Relaxed crystal structures

LaGeSbO6 (P312), relaxed in r2SCAN:
{"group": "P312", "cell": {"a": 5.127, "c": 5.246}, "sites": [["La", "1a", 0, 0, 0], ["Ge", "1d", "1/3", "2/3", 0.5], ["Sb", "1f", "2/3", "1/3", 0.5], ["O", "6l", 0.3687, 0.9884, 0.2933]]}

LaIn(BO3)2 (R-3), relaxed in r2SCAN:
{"group": "R-3", "cell": {"a": 4.999, "c": 16.835}, "sites": [["La", "3a", 0, 0, 0], ["In", "3b", 0, 0, 0.5], ["B", "6c", 0, 0, 0.2409], ["O", "18f", 0.2588, 0.9695, 0.2437]]}

LaYSn2O7 (Imma), relaxed in r2SCAN:
{"group": "Imma", "cell": {"a": 7.475, "b": 7.453, "c": 10.584}, "sites": [["La", "4b", 0, 0, 0.5], ["Y", "4d", 0.25, 0.25, 0.75], ["Sn", "4a", 0, 0, 0], ["Sn", "4c", 0.25, 0.25, 0.25], ["O", "4e", 0, 0.25, 0.6368], ["O", "4e", 0, 0.25, 0.3322], ["O", "4e", 0, 0.25, 0.9171], ["O", "16j", 0.2059, 0.4617, 0.1277]]}

La4Sn3GeO14 (R-3m), relaxed in r2SCAN:
{"group": "R-3m", "cell": {"a": 7.502, "c": 18.411}, "sites": [["La", "3b", 0, 0, 0.5], ["La", "9e", 0.5, 0, 0], ["Ge", "3a", 0, 0, 0], ["Sn", "9d", 0.5, 0, 0.5], ["O", "6c", 0, 0, 0.375], ["O", "18h", 0.8725, 0.1275, 0.0559], ["O", "18h", 0.1367, 0.8633, 0.1962]]}

LaGaGeO5 (Pbam), relaxed in r2SCAN:
{"group": "Pbam", "cell": {"a": 7.577, "b": 8.662, "c": 5.83}, "sites": [["La", "4g", 0.1434, 0.1749, 0], ["Ga", "4f", 0, 0.5, 0.2555], ["Ge", "4h", 0.384, 0.3597, 0.5], ["O", "4e", 0, 0, 0.2965], ["O", "4g", 0.159, 0.4506, 0], ["O", "4h", 0.1623, 0.4307, 0.5], ["O", "8i", 0.3978, 0.2188, 0.2655]]}

LaAlGeO5 (Pbam), relaxed in r2SCAN:
{"group": "Pbam", "cell": {"a": 7.536, "b": 8.529, "c": 5.739}, "sites": [["La", "4g", 0.1455, 0.1745, 0], ["Al", "4f", 0, 0.5, 0.2546], ["Ge", "4h", 0.3812, 0.3582, 0.5], ["O", "4e", 0, 0, 0.295], ["O", "4g", 0.152, 0.4513, 0], ["O", "4h", 0.1586, 0.4329, 0.5], ["O", "8i", 0.4006, 0.2127, 0.266]]}

LaGaSnO5 (Pbam), relaxed in r2SCAN:
{"group": "Pbam", "cell": {"a": 7.688, "b": 8.92, "c": 6.069}, "sites": [["La", "4g", 0.1303, 0.1676, 0], ["Sn", "4f", 0, 0.5, 0.2567], ["Ga", "4h", 0.3956, 0.3588, 0.5], ["O", "4e", 0, 0, 0.2872], ["O", "4g", 0.1652, 0.4441, 0], ["O", "4h", 0.1631, 0.4268, 0.5], ["O", "8i", 0.3963, 0.2134, 0.2544]]}

LaGaGeO5 (Pbam), relaxed in r2SCAN:
{"group": "Pbam", "cell": {"a": 7.645, "b": 8.668, "c": 5.767}, "sites": [["La", "4g", 0.1392, 0.1697, 0], ["Ge", "4f", 0, 0.5, 0.2568], ["Ga", "4h", 0.39, 0.3565, 0.5], ["O", "4e", 0, 0, 0.2822], ["O", "4g", 0.151, 0.4485, 0], ["O", "4h", 0.1538, 0.4349, 0.5], ["O", "8i", 0.4039, 0.2021, 0.2552]]}

LaGaGeO5 (C2/c), relaxed in r2SCAN:
{"group": "C2/c", "cell": {"a": 6.751, "b": 9.121, "c": 6.918, "beta": 110.63}, "sites": [["La", "4e", 0, 0.1676, 0.25], ["Ga", "4b", 0, 0.5, 0], ["Ge", "4e", 0, 0.8147, 0.25], ["O", "4e", 0, 0.4268, 0.25], ["O", "8f", 0.1778, 0.0694, 0.9346], ["O", "8f", 0.3885, 0.2043, 0.3924]]}

LaGaGeO5 (P-1), relaxed in r2SCAN:
{"group": "P-1", "cell": {"a": 5.709, "b": 5.639, "c": 6.953, "alpha": 100.89, "beta": 103.82, "gamma": 106.92}, "sites": [["La", "2i", 0.8191, 0.1581, 0.269], ["Ga", "1e", 0.5, 0.5, 0], ["Ga", "1h", 0.5, 0.5, 0.5], ["Ge", "2i", 0.1745, 0.8067, 0.2389], ["O", "2i", 0.5787, 0.4338, 0.2566], ["O", "2i", 0.1278, 0.2403, 0.9294], ["O", "2i", 0.7483, 0.9046, 0.5658], ["O", "2i", 0.1779, 0.5782, 0.3791], ["O", "2i", 0.3881, 0.8095, 0.0948]]}
